Relaxed structures from a DFT study of the gas-phase silylation ScBr3 + Si2H6 → Sc(SiH3)Br2 + SiH3Br

They can include metastable forms and fragments. Learned potentials proposed many of the starting structures.

A free molecule (2 Br, 3 H, 1 Sc and 1 Si atoms, singlet), relaxed in ωB97X-D3(BJ):
7
pbc="F F F"
Sc 0.064 1.445 -0.313
Br 1.598 2.036 -2.087
Br -1.545 2.805 0.873
Si -0.005 -1.157 0.297
H -0.998 -1.864 -0.571
H 1.304 -1.848 0.092
H -0.418 -1.416 1.709
